Relaxed structures: P42/nmc ZrO2(001) on Fm-3m SrO(100)

1 cell of ZrO2(001) on 1 of SrO(100), with [010] along [011]; the film is strained by +1.2% and +1.2% in the plane and −0.3% along its normal. The learned potential PET-MAD placed the film on the substrate, for up to three pairs of terminations. DFT then relaxed up to 6 Å on each side of the interface, with the rest of the substrate held and the rest of the film rigid, and the same atoms of each slab alone.

The interface (21 O, 7 Sr and 7 Zr atoms), relaxed in r2SCAN+rVV10:
35
Lattice="3.6408 0 0 0 3.6408 0 0 0 48" pbc="T T F"
Sr 3.64 0 6.606
O 1.819 1.816 6.677
O 3.639 0.001 9.157
Sr 1.821 1.822 9.156
Sr 0 0 11.738
O 1.82 1.82 11.738
O 0 0 14.312
Sr 1.82 1.82 14.312
Sr 0 0 16.886
O 1.82 1.82 16.886
Sr 1.82 1.815 19.457
O 0 3.635 19.457
O 1.824 1.805 21.992
Sr 3.639 3.632 22
O 1.809 3.619 23.879
Zr 1.817 1.824 24.665
O 3.637 1.576 25.525
O 1.816 3.073 26.513
Zr 3.637 2.768 27.431
O 3.631 0.971 28.388
O 1.812 2.769 29.038
Zr 1.83 0.949 30.025
O 0.009 0.949 31.051
O 1.831 2.77 31.591
Zr 0.01 2.767 32.618
O 0.008 0.948 33.645
O 1.826 2.768 34.183
Zr 1.83 0.949 35.21
O 0.009 0.952 36.2
O 1.829 2.769 36.829
Zr 0.006 2.761 37.817
O 0.023 0.942 38.769
O 1.853 2.761 39.53
Zr 1.856 0.941 40.442
O 0.034 0.944 41.37

The strained slab of P42/nmc ZrO2(001) alone (14 O and 7 Zr atoms), relaxed in r2SCAN+rVV10:
21
Lattice="3.6408 0 0 0 3.6408 0 0 0 30.72" pbc="T T F"
O 1.812 3.477 6.588
Zr 1.813 1.715 7.484
O 3.634 1.487 8.369
O 1.813 3.038 9.273
Zr 3.635 2.756 10.209
O 3.625 0.96 11.175
O 1.811 2.757 11.81
Zr 1.848 0.934 12.803
O 0.028 0.934 13.828
O 1.85 2.755 14.368
Zr 0.028 2.752 15.396
O 0.026 0.933 16.423
O 1.844 2.753 16.961
Zr 1.848 0.934 17.987
O 0.028 0.937 18.977
O 1.848 2.754 19.607
Zr 0.025 2.746 20.595
O 0.042 0.927 21.546
O 1.872 2.746 22.308
Zr 1.874 0.926 23.22
O 0.053 0.929 24.147
